Relaxed point defects in Hf2TaC2 (C2/c)

Each is one defect in a periodic cell, named by the atoms that it adds and removes. Nearby atoms may have rearranged, and its site needn't be the most stable one. Unless it was free, the lattice is the bulk crystal's, which may come from another functional.

One interstitial Br atom (BrC28Hf28Ta14), relaxed in r2SCAN with the lattice free:
71
Lattice="-0.0053 -9.9105 -0.0008 -0.6412 4.9557 10.5545 -10.6628 19.8165 15.8153" pbc="T T T"
Ta -0.445 -5.568 1.321
Hf -0.465 -2.453 1.331
Hf -0.433 0.741 1.317
Ta -1.291 -4.361 3.956
Hf -1.3 -0.716 3.951
Hf -1.319 2.445 3.984
C -0.371 -5.799 5.283
C -3.125 -0.846 5.266
C -3.04 5.788 5.258
Hf -2.092 -2.456 6.557
Hf -2.11 0.705 6.59
Ta -2.12 4.349 6.585
C -1.214 -4.138 7.918
C -1.123 -0.833 7.907
C -3.99 0.812 7.898
C -3.894 4.135 7.897
Hf -2.978 -0.752 9.223
Hf -2.946 2.441 9.21
Ta -2.966 5.557 9.22
Hf -5.758 7.399 9.229
Hf -5.713 4.336 9.283
Ta -5.726 10.403 9.274
C -1.986 0.814 10.542
C -2.066 4.13 10.553
C -4.731 5.821 10.577
C -4.813 9.036 10.578
Hf -3.852 0.727 11.853
Ta -3.845 4.357 11.861
Hf -6.623 5.693 11.868
Hf -3.836 7.46 11.877
Ta -6.621 9.289 11.87
Hf -6.661 12.412 11.886
C -2.844 -0.828 13.177
C -5.612 4.121 13.162
C -2.929 5.778 13.188
C -8.379 9.068 13.187
C -5.695 10.737 13.169
C -8.462 15.684 13.194
Hf -4.7 2.443 14.497
Ta -4.691 5.542 14.499
Hf -7.412 7.393 14.47
Hf -4.684 9.202 14.48
Ta -7.452 10.516 14.486
Hf -7.451 14.112 14.488
C -6.455 5.761 15.824
C -6.531 9.088 15.826
C -9.26 10.769 15.778
C -9.343 13.984 15.779
Hf -5.234 7.456 16.924
Ta -5.525 4.329 17.126
Ta -8.348 9.402 17.082
Hf -5.522 10.656 17.128
Hf -8.316 12.406 17.127
Hf -8.36 15.469 17.073
C -7.314 14.018 18.448
Br -7.36 7.425 18.455
C -7.401 10.743 18.462
C -10.179 15.67 18.459
C -10.084 18.993 18.458
Ta -9.195 10.521 19.784
Hf -9.192 14.105 19.783
Hf -9.48 17.305 19.987
C -8.265 9.089 21.086
C -8.183 15.673 21.084
C -10.949 20.651 21.09
Hf -10.02 12.407 22.413
Hf -10.031 15.558 22.431
Ta -10.023 19.219 22.412
Hf -10.879 17.301 25.033
Ta -10.87 20.404 25.049
Hf -10.868 14.123 25.057
